Relaxed structures from a DFT study of C on Y's site in YAl3N4 (Cm)

They can include metastable forms and reference structures, such as a clean host or a free molecule. Learned potentials proposed many of the starting structures, and made any amorphous part.

A periodic cell (Al27CN36Y8, charge +1), relaxed in r2SCAN:
72
Lattice="0 -9.8123 0 9.1326 0 5.0285 -8.6343 -4.9061 5.0669" pbc="T T T"
C -0.042 -9.818 0.058
N 0.088 -8.617 0.951
N 0.089 -1.206 0.958
N 0.149 -4.905 1.272
Al 1.832 -8.291 1.978
Al 1.835 -1.52 1.983
Al 1.837 -4.904 2.058
Al -1.349 -11.339 2.328
Al -1.346 -8.284 2.326
Al -1.341 -4.906 2.362
N -1.18 -6.607 3.298
N -1.18 -3.204 3.3
N -1.208 -9.811 3.404
N 4.706 -4.906 3.423
N 4.816 -8.201 3.505
N 4.822 -1.61 3.504
N 1.283 -8.191 3.83
N 1.284 -1.618 3.836
N 1.285 -4.906 3.926
N -4.642 -9.81 3.966
N -4.658 -6.501 4.021
N -4.656 -3.306 4.021
Al 0.399 -9.811 4.421
Al 0.41 -6.556 4.386
Al 0.412 -3.255 4.384
Al -5.527 -11.45 4.494
Al -5.526 -8.172 4.493
Al 6.43 -8.171 4.544
Al 6.338 -4.905 4.452
Al 6.437 -1.637 4.544
Al -5.601 -4.904 4.617
Y -2.698 -9.814 5.031
Y 3.204 -8.139 5.036
Y -2.647 -6.508 5.038
Y -2.647 -3.307 5.039
Y 3.21 -1.672 5.034
Y -8.603 -11.529 5.061
Y -8.603 -8.093 5.06
Y 3.2 -4.906 5.066
N 3.315 -9.812 6.338
N -2.574 -11.476 6.369
N -2.573 -8.151 6.369
N -5.875 -11.493 6.516
N 0.094 -9.812 6.462
N 5.988 -8.174 6.507
N -5.872 -8.129 6.516
N 0.123 -6.554 6.5
N 3.268 -6.503 6.48
N -2.444 -4.908 6.5
N 5.982 -4.903 6.495
N 0.122 -3.257 6.501
N 3.268 -3.308 6.478
N 5.987 -1.634 6.506
N -5.71 -4.905 6.586
Al -0.861 -11.444 7.13
Al 5.014 -9.81 7.119
Al -0.86 -8.181 7.131
Al 5.017 -6.52 7.165
Al -0.719 -4.906 7.222
Al 5.016 -3.288 7.165
Al -4.023 -11.478 7.524
Al 1.851 -9.81 7.487
Al -4.021 -8.144 7.526
Al 1.782 -13.065 7.594
Al 1.782 -6.556 7.595
Al -3.973 -4.905 7.562
N 1.987 -11.417 8.494
N 1.986 -8.205 8.495
N -1.392 -11.431 9.008
N -1.39 -8.191 9.009
N 1.632 -4.903 8.953
N -0.955 -14.713 9.292

A periodic cell (Al27CN36Y8, charge -1), relaxed in r2SCAN:
72
Lattice="0 -9.8123 0 9.1326 0 5.0285 -8.6343 -4.9061 5.0669" pbc="T T T"
Y 0.02 -6.775 0.045
Y 0.019 -3.031 0.046
C -0.385 -9.808 1.245
N 0.139 -4.904 1.154
N 0.206 -8.593 1.327
N 0.205 -1.211 1.328
Al 1.811 -4.904 2.008
Al 1.97 -8.276 2.076
Al 1.969 -1.531 2.077
Al -1.312 -4.908 2.339
Al -1.428 -11.28 2.402
Al -1.43 -8.347 2.402
N -1.166 -6.597 3.279
N -1.163 -3.217 3.277
N 4.713 -8.18 3.444
N 4.733 -4.911 3.417
N 4.713 -1.642 3.445
N -1.271 -9.816 3.643
N 1.306 -8.204 3.912
N 1.269 -4.904 3.875
N 1.307 -1.606 3.914
N -4.696 -9.808 3.968
N -4.627 -6.537 3.969
N -4.625 -3.268 3.969
Al 6.361 -8.232 4.447
Al 0.409 -6.562 4.397
Al 0.411 -3.246 4.397
Al 6.361 -1.576 4.448
Al -5.549 -11.469 4.462
Al 0.391 -9.811 4.537
Al -5.55 -8.151 4.462
Al -5.611 -4.904 4.482
Al 6.372 -4.904 4.457
Y -2.643 -6.554 4.979
Y 3.198 -4.906 5.016
Y -2.639 -3.27 4.978
Y 3.219 -11.446 5.058
Y -2.81 -9.819 5.149
Y 3.218 -8.18 5.056
N -2.5 -4.912 6.319
N -2.564 -11.507 6.417
N 3.295 -9.813 6.414
N -2.566 -8.131 6.417
N 0.109 -6.553 6.449
N 3.333 -6.529 6.383
N 3.335 -3.285 6.385
N -5.856 -11.469 6.509
N 0.1 -9.812 6.546
N 5.968 -8.185 6.5
N -5.86 -8.149 6.509
N -5.663 -4.904 6.548
N 6.013 -4.904 6.478
N 0.11 -3.26 6.45
N 5.968 -1.621 6.5
Al -0.845 -11.47 7.149
Al 5.001 -9.809 7.136
Al -0.845 -8.157 7.149
Al 5.039 -6.53 7.12
Al 5.041 -3.278 7.121
Al -0.808 -4.907 7.179
Al -4.04 -11.475 7.528
Al -4.042 -8.158 7.528
Al 1.843 -6.487 7.524
Al -3.915 -4.911 7.515
Al 1.843 -3.333 7.525
Al 1.828 -9.816 7.555
N 1.95 -11.476 8.499
N 1.95 -8.157 8.5
N 1.942 -4.91 8.503
N -1.386 -11.462 9.032
N -1.385 -8.158 9.032
N -1.46 -4.905 8.953

A periodic cell (Al27CN36Y8, atomic moments summing to 0.6 μB), relaxed in r2SCAN:
72
Lattice="0 -9.8123 0 9.1326 0 5.0285 -8.6343 -4.9061 5.0669" pbc="T T T"
Y 0.019 -6.748 0.017
Y 0.017 -3.055 0.015
C -0.245 -9.809 1.104
N 0.129 -4.902 1.159
N 0.169 -8.59 1.31
N 0.169 -1.216 1.313
Al 1.805 -4.903 2.016
Al 1.981 -8.255 2.096
Al 1.981 -1.554 2.098
Al -1.324 -4.907 2.337
Al -1.449 -11.379 2.453
Al -1.449 -8.247 2.453
N -1.168 -6.572 3.31
N -1.166 -3.241 3.311
N 4.732 -4.91 3.41
N 4.708 -1.643 3.45
N -1.261 -9.813 3.518
N 4.71 -8.178 3.45
N 1.289 -8.195 3.901
N 1.276 -4.904 3.885
N 1.29 -1.614 3.903
N -4.675 -9.81 3.977
N -4.63 -6.534 3.978
N -4.63 -3.273 3.978
Al 0.412 -6.547 4.423
Al 6.366 -4.904 4.45
Al 0.414 -3.261 4.424
Al -5.543 -11.464 4.461
Al 0.387 -9.81 4.495
Al -5.543 -8.157 4.462
Al 6.36 -8.223 4.454
Al -5.619 -4.905 4.477
Al 6.358 -1.587 4.454
Y -2.655 -6.528 5.011
Y 3.211 -4.905 5.017
Y -2.655 -3.294 5.012
Y 3.206 -11.449 5.061
Y -2.767 -9.817 5.109
Y 3.205 -8.178 5.059
N -2.57 -11.494 6.4
N 3.315 -9.813 6.411
N -2.571 -8.141 6.399
N 3.335 -6.53 6.387
N -2.5 -4.911 6.384
N 3.336 -3.284 6.389
N -5.87 -11.472 6.507
N 0.09 -9.812 6.504
N 5.992 -8.181 6.509
N -5.87 -8.147 6.508
N 0.107 -6.551 6.457
N 6.013 -4.905 6.48
N 0.108 -3.262 6.459
N 5.991 -1.628 6.508
N -5.703 -4.904 6.553
Al -0.848 -11.467 7.135
Al 5.015 -9.81 7.139
Al -0.849 -8.159 7.134
Al 5.035 -6.525 7.129
Al 5.036 -3.285 7.13
Al -0.793 -4.907 7.217
Al -4.038 -11.47 7.524
Al 1.833 -9.816 7.532
Al -4.039 -8.163 7.523
Al 1.844 -6.488 7.525
Al -3.951 -4.91 7.528
Al 1.844 -3.333 7.526
N 1.955 -11.466 8.488
N 1.955 -8.167 8.489
N 1.925 -4.911 8.514
N -1.388 -11.458 9.017
N -1.389 -8.163 9.017
N -1.414 -4.906 9.027

A periodic cell (Al27CN36Y8, charge +1), relaxed in r2SCAN:
72
Lattice="0 -9.8123 0 9.1326 0 5.0285 -8.6343 -4.9061 5.0669" pbc="T T T"
C -0.528 -9.793 0.565
N -0.053 -8.612 1.134
N -0.055 -1.165 1.125
N 0.108 -4.897 1.205
Al 1.814 -8.3 2.015
Al 1.793 -4.894 2.025
Al 1.813 -1.478 2.014
Al -1.36 -4.89 2.344
Al -1.453 -11.367 2.459
Al -1.45 -8.217 2.462
N -1.206 -6.547 3.34
N -1.202 -3.226 3.332
N 4.727 -4.89 3.398
N -1.293 -9.794 3.492
N 4.826 -8.196 3.524
N 4.823 -1.582 3.516
N 1.239 -8.195 3.838
N 1.237 -1.583 3.837
N 1.271 -4.889 3.89
N -4.689 -9.795 3.989
N -4.651 -6.501 3.992
N -4.648 -3.274 3.988
Al 0.407 -6.544 4.37
Al 0.408 -3.235 4.367
Al -5.548 -11.452 4.469
Al 0.342 -9.794 4.46
Al -5.549 -8.14 4.468
Al -5.648 -4.889 4.462
Al 6.356 -4.887 4.462
Al 6.391 -8.128 4.633
Al 6.389 -1.644 4.629
N 7.543 -9.79 4.685
Y 3.175 -11.427 5.008
Y 3.174 -8.159 5.008
Y 3.207 -4.891 5.021
Y -2.68 -3.301 5.048
Y -8.589 -11.588 5.053
Y -2.779 -9.798 5.105
Y -8.592 -8.009 5.056
Y -2.682 -6.479 5.053
N -2.576 -11.489 6.389
N 3.305 -9.794 6.357
N -2.576 -8.108 6.392
N 0.152 -6.564 6.418
N 3.337 -6.533 6.361
N 0.15 -3.213 6.419
N 3.338 -3.244 6.356
N -5.927 -11.5 6.504
N 0.071 -9.795 6.489
N -5.937 -8.091 6.5
N -2.384 -4.889 6.541
N 5.989 -4.888 6.483
N 5.957 -11.443 6.574
N 5.958 -8.142 6.58
N -5.732 -4.89 6.553
Al -0.583 -4.889 6.965
Al -0.854 -11.443 7.133
Al -0.853 -8.147 7.132
Al 5.015 -6.508 7.145
Al 5.015 -3.266 7.142
Al 4.981 -9.793 7.154
Al -4.016 -11.48 7.548
Al 1.84 -9.796 7.493
Al -4.016 -8.113 7.549
Al 1.875 -6.497 7.51
Al 1.877 -3.279 7.507
Al -3.95 -4.885 7.568
N 1.974 -11.433 8.46
N 1.971 -8.158 8.46
N 1.895 -4.886 8.46
N -1.386 -11.435 9.029
N -1.386 -8.149 9.027

A periodic cell (Al27CN36Y8, atomic moments summing to 0.5 μB), relaxed in r2SCAN:
72
Lattice="0 -9.8123 0 9.1326 0 5.0285 -8.6343 -4.9061 5.0669" pbc="T T T"
C -0.539 -9.812 0.533
N -0.039 -8.605 1.093
N -0.04 -1.207 1.097
N 0.132 -4.906 1.209
Al 1.792 -8.313 1.968
Al 1.816 -4.905 2.018
Al 1.794 -1.496 1.969
Al -1.339 -4.905 2.343
Al -1.412 -11.371 2.411
Al -1.409 -8.248 2.409
N -1.193 -6.567 3.326
N -1.195 -3.242 3.327
N 4.73 -4.906 3.387
N -1.273 -9.811 3.474
N 4.823 -8.207 3.49
N 4.825 -1.605 3.49
N 1.247 -8.202 3.819
N 1.25 -1.608 3.821
N 1.292 -4.905 3.887
N -4.671 -9.809 3.959
N -4.62 -6.523 3.976
N -4.62 -3.286 3.974
Al 0.36 -9.812 4.433
Al 0.411 -6.552 4.377
Al -5.628 -4.905 4.446
Al 6.363 -4.906 4.439
Al 0.41 -3.258 4.375
Al -5.53 -11.468 4.452
N 7.576 -9.81 4.496
Al -5.531 -8.154 4.455
Al 6.409 -8.176 4.581
Al 6.41 -1.635 4.583
Y -8.587 -11.599 5.041
Y 3.184 -8.176 4.98
Y -8.585 -8.024 5.042
Y -2.647 -6.486 5.05
Y 3.223 -4.909 5.02
Y -2.649 -3.33 5.049
Y 3.186 -1.633 4.981
Y -2.762 -9.813 5.074
N 3.319 -9.811 6.33
N 3.359 -6.561 6.346
N 3.357 -3.252 6.344
N -2.567 -11.493 6.373
N -2.566 -8.136 6.373
N 0.149 -6.575 6.429
N 0.149 -3.238 6.429
N -5.895 -11.504 6.492
N 0.09 -9.813 6.471
N 5.98 -8.169 6.539
N -5.895 -8.119 6.493
N -5.733 -4.904 6.53
N -2.392 -4.908 6.535
N 6.007 -4.905 6.464
N 5.979 -1.64 6.54
Al -0.844 -11.461 7.116
Al 5.003 -9.809 7.12
Al -0.844 -8.166 7.118
Al 5.042 -6.537 7.127
Al 5.04 -3.274 7.125
Al -0.61 -4.907 7.158
Al -4.018 -11.49 7.521
Al 1.86 -9.811 7.476
Al -4.016 -8.133 7.521
Al 1.885 -6.517 7.49
Al -3.961 -4.906 7.541
Al 1.884 -3.295 7.49
N 1.994 -11.447 8.443
N 1.992 -8.177 8.444
N 1.933 -4.906 8.431
N -1.383 -11.453 9.004
N -1.383 -8.17 9.007

A periodic cell (Al27CN36Y8, atomic moments summing to 0.5 μB), relaxed in r2SCAN:
72
Lattice="0 -9.8123 0 9.1326 0 5.0285 -8.6343 -4.9061 5.0669" pbc="T T T"
C -0.557 -9.795 0.583
N -0.041 -8.589 1.131
N -0.045 -1.187 1.135
N 0.123 -4.888 1.218
Al 1.78 -8.299 1.991
Al 1.805 -4.888 2.034
Al 1.781 -1.478 1.993
Al -1.428 -11.358 2.436
Al -1.424 -8.229 2.435
Al -1.348 -4.888 2.355
N -1.198 -6.548 3.337
N -1.199 -3.227 3.339
N 4.724 -4.889 3.403
N -1.291 -9.795 3.499
N 4.823 -8.197 3.51
N 4.823 -1.58 3.509
N 1.242 -8.192 3.842
N 1.246 -1.586 3.844
N 1.279 -4.888 3.898
N -4.69 -9.793 3.982
N -4.644 -6.505 3.992
N -4.643 -3.271 3.991
Al 0.405 -6.54 4.385
Al 0.406 -3.236 4.386
Al -5.548 -11.452 4.471
Al 0.346 -9.795 4.456
Al -5.55 -8.137 4.472
Al -5.648 -4.888 4.469
Al 6.353 -4.889 4.46
N 7.538 -9.794 4.628
Al 6.398 -8.159 4.616
Al 6.4 -1.619 4.616
Y 3.181 -11.428 5.002
Y 3.179 -8.163 5.001
Y -2.669 -6.483 5.045
Y 3.208 -4.89 5.03
Y -2.669 -3.298 5.047
Y -8.597 -11.589 5.06
Y -2.781 -9.797 5.1
Y -8.597 -7.999 5.061
N -2.577 -11.481 6.394
N 3.305 -9.795 6.355
N -2.576 -8.112 6.393
N 0.14 -6.561 6.422
N 3.341 -6.54 6.361
N 0.139 -3.216 6.423
N 3.339 -3.24 6.361
N -5.911 -11.49 6.512
N 0.075 -9.795 6.491
N -5.912 -8.097 6.511
N -5.743 -4.887 6.549
N -2.418 -4.891 6.513
N 5.993 -4.888 6.483
N 5.959 -11.444 6.573
N 5.96 -8.144 6.574
Al -0.856 -11.446 7.135
Al 4.989 -9.793 7.146
Al -0.855 -8.144 7.135
Al 5.021 -6.516 7.146
Al -0.628 -4.89 7.086
Al 5.02 -3.262 7.146
Al -4.023 -11.478 7.541
Al 1.84 -9.795 7.494
Al -4.021 -8.111 7.543
Al 1.868 -6.495 7.507
Al -3.969 -4.888 7.549
Al 1.867 -3.283 7.508
N 1.975 -11.433 8.46
N 1.974 -8.158 8.46
N 1.914 -4.89 8.455
N -1.394 -11.439 9.026
N -1.393 -8.15 9.027

A periodic cell (Al54CN72Y17, charge +1), relaxed in r2SCAN:
144
Lattice="-6.4205 -3.2708 -10.0826 -5.9223 -11.4476 0.0128 -11.8446 6.5415 0.0256" pbc="T T T"
C -6.942 -3.271 -9.48
N -12.393 -13.543 -8.895
N -18.32 2.089 -8.896
N -12.203 -9.981 -8.773
N -18.166 -4.871 -8.75
N -18.164 -1.485 -8.796
N -18.135 -8.152 -8.733
N -12.22 -6.609 -8.74
N -12.246 -3.285 -8.742
N -12.254 0.021 -8.747
N -15.561 0.086 -8.663
N -15.462 -9.821 -8.603
N -21.346 -8.177 -8.606
N -9.563 -8.212 -8.636
N -15.464 -6.539 -8.617
N -21.462 -4.992 -8.637
N -15.497 -3.242 -8.634
N -9.6 -4.939 -8.54
N -9.603 -1.611 -8.539
Al -10.508 -9.877 -7.997
Al -16.428 -8.173 -8
Al -22.352 -6.677 -7.995
Al -10.537 -6.592 -7.963
Al -16.445 -4.897 -8.011
Al -16.46 -1.577 -8.029
Al -10.558 0.03 -7.975
Al -16.457 1.775 -8.036
Al -10.573 -3.279 -7.95
Al -13.682 -9.864 -7.659
Al -19.635 -1.605 -7.667
Al -19.604 -8.166 -7.609
Al -13.698 -6.575 -7.63
Al -19.639 -4.914 -7.631
Al -7.868 -4.851 -7.608
Al -13.727 -3.272 -7.632
Al -7.869 -1.695 -7.606
Al -13.732 0.031 -7.635
N -13.517 -11.515 -6.68
N -7.637 -6.492 -6.718
N -19.521 -3.245 -6.654
N -13.609 -1.617 -6.657
N -13.535 -8.237 -6.643
N -19.52 -6.53 -6.598
N -13.579 -4.928 -6.646
N -7.71 -3.27 -6.574
N -13.587 1.649 -6.628
N -17.005 -4.897 -6.152
N -5.137 -1.67 -6.196
N -17.006 -1.606 -6.176
N -17.037 1.668 -6.209
N -11.008 -9.853 -6.114
N -16.989 -8.182 -6.139
N -11.06 -6.57 -6.1
N -11.119 -3.273 -6.113
N -11.087 0.008 -6.118
Al -17.867 -3.243 -5.676
Al -17.877 0.023 -5.654
Al -11.919 -11.474 -5.636
Al -11.924 -8.219 -5.593
Al -17.862 -6.553 -5.642
Al -11.971 -4.932 -5.601
Al -6.061 -3.262 -5.607
Al -11.99 -1.625 -5.612
Al -11.966 1.641 -5.605
Y -9.127 -0.015 -5.079
Y -15.109 1.676 -5.051
Y -9.138 -13.022 -4.975
Y -9.081 -9.856 -4.966
Y -15.059 -8.197 -5.044
Y -9.104 -6.559 -5.046
Y -15.081 -4.916 -5.035
Y -9.217 -3.278 -4.979
Y -15.097 -1.626 -5.034
N -8.913 -8.188 -3.682
N -14.847 -6.562 -3.71
N -8.942 -4.936 -3.683
N -14.861 -3.269 -3.713
N -8.934 -1.613 -3.69
N -14.878 0.036 -3.717
N -8.924 1.602 -3.717
N -14.847 3.303 -3.685
N -18.052 -6.579 -3.606
N -6.272 -6.518 -3.615
N -12.191 -4.922 -3.56
N -6.243 -3.254 -3.559
N -18.06 -3.225 -3.624
N -12.209 -1.635 -3.572
N -6.185 -0.017 -3.561
N -12.201 1.635 -3.574
N -8.735 -11.45 -3.494
N -12.16 -8.21 -3.531
Al -18.777 -4.905 -3.074
Al -13.174 -3.283 -2.958
Al -13.177 0.004 -2.962
Al -7.226 1.622 -2.961
Al -7.2 -8.163 -2.948
Al -13.163 -6.552 -2.949
Al -7.235 -4.9 -2.946
Al -7.23 -1.629 -2.949
Al -13.137 3.269 -2.943
Al -16.315 -6.527 -2.563
Al -10.427 -4.931 -2.566
Al -16.322 -3.29 -2.565
Al -4.455 -3.243 -2.552
Al -10.434 -1.628 -2.579
Al -16.349 0.028 -2.587
Al -10.425 1.618 -2.605
Al -10.378 -8.199 -2.541
Al -4.401 -0.001 -2.51
N -10.293 -6.565 -1.569
N -16.363 -4.907 -1.618
N -4.368 -4.883 -1.609
N -10.312 -3.277 -1.605
N -16.249 -1.61 -1.63
N -10.307 -0.004 -1.606
N -10.315 3.247 -1.641
N -10.168 -9.841 -1.51
N -4.255 -1.605 -1.518
N -13.788 -6.528 -1.093
N -7.799 -4.909 -1.073
N -13.79 -3.286 -1.096
N -7.796 -1.636 -1.08
N -13.739 -0.007 -1.083
N -7.798 1.634 -1.088
N -7.746 -8.175 -1.043
N -13.684 3.273 -1.038
Al -14.768 -4.904 -0.594
Al -8.7 -3.276 -0.567
Al -14.635 -1.637 -0.599
Al -8.698 -0.001 -0.576
Al -8.71 3.271 -0.611
Al -8.681 -6.547 -0.543
Al -14.605 1.635 -0.549
Al -8.625 -9.773 -0.386
Al -2.708 -1.67 -0.397
N -1.571 0.004 -0.31
Y -5.814 -8.409 -0.009
Y -11.859 -6.514 -0.008
Y -5.866 -5.007 0.009
Y -11.855 -3.252 -0.018
Y -5.868 -1.676 0.011
Y -11.807 0.077 -0.001
Y -5.867 1.633 -0.002
Y -11.747 3.496 -0.015

A periodic cell (Al54CN72Y17, charge -1), relaxed in r2SCAN:
144
Lattice="-6.4205 -3.2708 -10.0826 -5.9223 -11.4476 0.0128 -11.8446 6.5415 0.0256" pbc="T T T"
N -12.185 -10.084 -8.842
N -12.205 -6.639 -8.776
N -18.107 -4.824 -8.774
N -12.245 -3.292 -8.774
C -6.798 -3.265 -8.787
N -18.125 -1.368 -8.83
N -12.205 0.008 -8.752
N -12.11 -13.509 -8.687
N -9.548 -8.206 -8.655
N -18.062 -8.149 -8.743
N -18.041 2.068 -8.678
N -15.436 -9.836 -8.628
N -21.209 -8.172 -8.572
N -15.443 -6.529 -8.624
N -21.348 -4.961 -8.614
N -9.583 -4.911 -8.632
N -15.479 -3.22 -8.631
N -9.577 -1.651 -8.633
N -15.446 0.069 -8.629
Al -10.498 -9.898 -8.049
Al -16.376 -8.179 -8.002
Al -22.194 -6.635 -7.958
Al -10.507 -6.575 -8.024
Al -16.416 -4.873 -8.006
Al -10.553 -3.281 -8.017
Al -16.44 -1.54 -8.033
Al -10.497 -0.007 -8.013
Al -16.282 1.745 -7.977
Al -13.651 -9.927 -7.693
Al -13.682 -6.584 -7.665
Al -7.854 -4.727 -7.668
Al -7.849 -1.819 -7.666
Al -19.593 -1.54 -7.684
Al -19.507 -8.158 -7.599
Al -19.566 -4.873 -7.638
Al -13.708 -3.268 -7.646
Al -13.672 0.019 -7.631
N -13.525 -11.568 -6.719
N -13.536 -8.259 -6.709
N -7.627 -6.431 -6.741
N -13.575 -4.938 -6.675
N -19.458 -3.199 -6.7
N -13.578 -1.625 -6.651
N -19.434 -6.504 -6.638
N -13.52 1.647 -6.63
N -7.682 -3.273 -6.423
N -11.047 -9.849 -6.177
N -11.114 -3.28 -6.159
N -17.003 -1.59 -6.173
N -16.956 -8.171 -6.123
N -11.056 -6.561 -6.147
N -16.973 -4.873 -6.138
N -5.073 -1.67 -6.149
N -11.033 -0.014 -6.13
N -16.936 1.672 -6.132
Al -11.918 -11.499 -5.667
Al -11.933 -8.213 -5.654
Al -17.865 0.056 -5.664
Al -17.837 -6.52 -5.592
Al -11.967 -4.93 -5.64
Al -17.868 -3.234 -5.628
Al -11.966 -1.632 -5.623
Al -11.91 1.63 -5.604
Al -6.016 -3.265 -5.546
Y -9.106 -9.812 -5.082
Y -15.014 -8.183 -5.054
Y -9.098 -6.519 -5.088
Y -9.073 -0.023 -5.078
Y -20.912 -6.533 -4.997
Y -15.057 -4.9 -5.035
Y -9.247 -3.267 -4.956
Y -15.093 -1.632 -5.046
Y -15.018 1.64 -5.012
N -8.951 -11.422 -3.711
N -8.986 -8.162 -3.736
N -14.924 -6.549 -3.699
N -8.993 -4.94 -3.672
N -14.919 -3.259 -3.695
N -8.986 -1.604 -3.666
N -14.907 -0.013 -3.682
N -8.992 1.624 -3.722
N -14.894 3.271 -3.661
N -12.249 -8.183 -3.609
N -18.165 -6.54 -3.583
N -6.314 -6.522 -3.619
N -12.243 -4.913 -3.588
N -18.159 -3.245 -3.601
N -12.233 -1.642 -3.579
N -6.315 -0.008 -3.618
N -12.237 1.629 -3.582
N -6.296 -3.271 -3.541
Al -7.273 -8.168 -2.983
Al -13.222 -6.543 -2.956
Al -7.279 -4.909 -2.952
Al -7.269 -1.63 -2.951
Al -7.279 1.629 -2.98
Al -19.078 -4.889 -2.85
Al -13.218 -3.274 -2.95
Al -13.199 -0.01 -2.945
Al -13.18 3.275 -2.936
Al -10.469 -8.177 -2.617
Al -16.41 -6.483 -2.558
Al -10.479 -4.931 -2.571
Al -16.407 -3.317 -2.557
Al -4.537 -3.266 -2.581
Al -10.476 -1.617 -2.568
Al -16.397 -0.003 -2.572
Al -4.513 0.007 -2.615
Al -10.472 1.644 -2.597
N -10.352 -9.801 -1.628
N -10.355 -6.565 -1.592
N -16.341 -4.9 -1.57
N -4.413 -4.903 -1.613
N -10.351 -3.277 -1.604
N -16.292 -1.631 -1.588
N -4.419 -1.622 -1.625
N -10.352 0.011 -1.597
N -10.374 3.274 -1.611
N -7.822 -8.192 -1.106
N -13.793 -6.535 -1.097
N -7.84 -4.92 -1.081
N -13.789 -3.272 -1.092
N -7.846 -1.634 -1.08
N -13.76 0.002 -1.079
N -1.909 0.008 -1.104
N -7.85 1.644 -1.108
N -13.74 3.291 -1.064
Al -8.713 -9.874 -0.611
Al -8.72 -6.576 -0.579
Al -14.762 -4.898 -0.573
Al -8.729 -3.283 -0.574
Al -14.659 -1.632 -0.583
Al -2.784 -1.56 -0.61
Al -8.731 0.006 -0.58
Al -14.637 1.658 -0.568
Al -8.747 3.283 -0.607
Y -5.921 -8.575 -0.038
Y -11.872 -6.514 0.004
Y -5.904 -5.064 -0.004
Y -11.865 -3.231 0.002
Y -5.908 -1.695 -0.014
Y -11.836 0.153 0.012
Y -5.916 1.633 -0.026
Y -11.834 3.665 -0.016

A periodic cell (Al54CN72Y17, atomic moments summing to 0.6 μB), relaxed in r2SCAN:
144
Lattice="-6.4205 -3.2708 -10.0826 -5.9223 -11.4476 0.0128 -11.8446 6.5415 0.0256" pbc="T T T"
C -6.625 -3.264 -8.909
N -12.186 -10.082 -8.834
N -12.196 -6.633 -8.777
N -18.106 -4.824 -8.775
N -12.218 -3.293 -8.766
N -18.126 -1.369 -8.827
N -12.196 0.006 -8.758
N -12.131 -13.499 -8.688
N -9.544 -8.21 -8.652
N -18.072 -8.148 -8.746
N -18.063 2.061 -8.682
N -15.432 -9.829 -8.627
N -21.241 -8.17 -8.57
N -15.439 -6.528 -8.629
N -21.353 -4.96 -8.616
N -9.545 -4.916 -8.62
N -15.472 -3.222 -8.637
N -9.538 -1.647 -8.618
N -15.447 0.067 -8.632
Al -10.495 -9.894 -8.04
Al -16.381 -8.171 -8.004
Al -10.506 -6.584 -8.019
Al -16.412 -4.874 -8.009
Al -10.53 -3.282 -8.007
Al -16.435 -1.548 -8.031
Al -10.496 0.005 -8.013
Al -16.253 1.722 -7.956
Al -22.161 -6.611 -7.931
Al -13.653 -9.899 -7.689
Al -13.675 -6.576 -7.664
Al -19.593 -1.566 -7.683
Al -19.513 -8.157 -7.601
Al -19.558 -4.874 -7.636
Al -7.868 -4.831 -7.617
Al -13.696 -3.27 -7.649
Al -7.862 -1.715 -7.614
Al -13.658 0.015 -7.631
N -13.512 -11.535 -6.695
N -13.531 -8.248 -6.702
N -7.613 -6.465 -6.718
N -13.561 -4.932 -6.675
N -19.455 -3.207 -6.691
N -13.564 -1.629 -6.657
N -19.451 -6.505 -6.635
N -7.668 -3.273 -6.551
N -13.534 1.646 -6.637
N -11.034 -9.844 -6.165
N -5.077 -1.659 -6.154
N -16.99 -1.598 -6.169
N -16.964 -8.17 -6.128
N -11.049 -6.561 -6.146
N -16.972 -4.878 -6.14
N -11.083 -3.279 -6.148
N -11.036 -0.007 -6.135
N -16.945 1.663 -6.145
Al -11.906 -11.479 -5.64
Al -11.928 -8.21 -5.646
Al -17.84 -6.52 -5.593
Al -11.955 -4.926 -5.635
Al -6.009 -3.265 -5.583
Al -17.858 -3.24 -5.624
Al -11.954 -1.634 -5.622
Al -17.85 0.035 -5.64
Al -11.918 1.634 -5.61
Y -9.092 -9.82 -5.064
Y -15.022 -8.174 -5.056
Y -9.105 -6.544 -5.074
Y -9.088 0 -5.069
Y -20.913 -6.528 -4.978
Y -15.051 -4.899 -5.04
Y -9.196 -3.268 -4.986
Y -15.073 -1.639 -5.046
Y -15.022 1.64 -5.01
N -8.939 -11.425 -3.677
N -8.979 -8.174 -3.721
N -14.923 -6.543 -3.696
N -8.987 -4.936 -3.691
N -14.918 -3.265 -3.691
N -8.985 -1.607 -3.689
N -14.904 -0.013 -3.686
N -8.989 1.638 -3.718
N -14.895 3.27 -3.661
N -12.241 -8.181 -3.602
N -18.164 -6.54 -3.578
N -6.309 -6.526 -3.623
N -12.237 -4.914 -3.59
N -18.153 -3.251 -3.593
N -6.308 -3.268 -3.58
N -12.233 -1.643 -3.586
N -6.308 -0.002 -3.613
N -12.239 1.629 -3.589
Al -7.264 -8.174 -2.982
Al -13.217 -6.539 -2.957
Al -7.276 -4.911 -2.96
Al -13.214 -3.278 -2.953
Al -7.272 -1.625 -2.961
Al -7.277 1.638 -2.979
Al -13.195 -0.012 -2.949
Al -13.178 3.273 -2.941
Al -19.062 -4.891 -2.83
Al -10.465 -8.179 -2.608
Al -16.407 -6.481 -2.558
Al -10.473 -4.925 -2.582
Al -16.404 -3.32 -2.557
Al -4.541 -3.267 -2.587
Al -10.475 -1.622 -2.581
Al -16.392 -0.002 -2.578
Al -4.517 0.009 -2.603
Al -10.474 1.644 -2.602
N -10.34 -9.803 -1.612
N -10.344 -6.559 -1.599
N -16.349 -4.901 -1.554
N -4.416 -4.902 -1.62
N -10.344 -3.276 -1.614
N -16.287 -1.628 -1.591
N -4.415 -1.626 -1.62
N -10.351 0.008 -1.609
N -10.373 3.271 -1.613
N -7.813 -8.188 -1.103
N -13.791 -6.535 -1.096
N -7.83 -4.916 -1.091
N -13.786 -3.273 -1.092
N -7.843 -1.633 -1.094
N -13.758 0.002 -1.081
N -1.879 0.005 -1.057
N -7.849 1.644 -1.11
N -13.739 3.284 -1.067
Al -8.703 -9.867 -0.602
Al -8.715 -6.569 -0.582
Al -14.752 -4.899 -0.582
Al -8.725 -3.282 -0.583
Al -14.651 -1.632 -0.589
Al -2.78 -1.571 -0.608
Al -8.733 0.006 -0.589
Al -14.638 1.653 -0.571
Al -8.742 3.281 -0.612
Y -5.911 -8.544 -0.055
Y -11.864 -6.515 -0.003
Y -5.9 -5.058 -0.004
Y -11.856 -3.229 -0.005
Y -5.913 -1.689 -0.015
Y -11.83 0.148 0.006
Y -5.92 1.629 -0.024
Y -11.832 3.639 -0.037
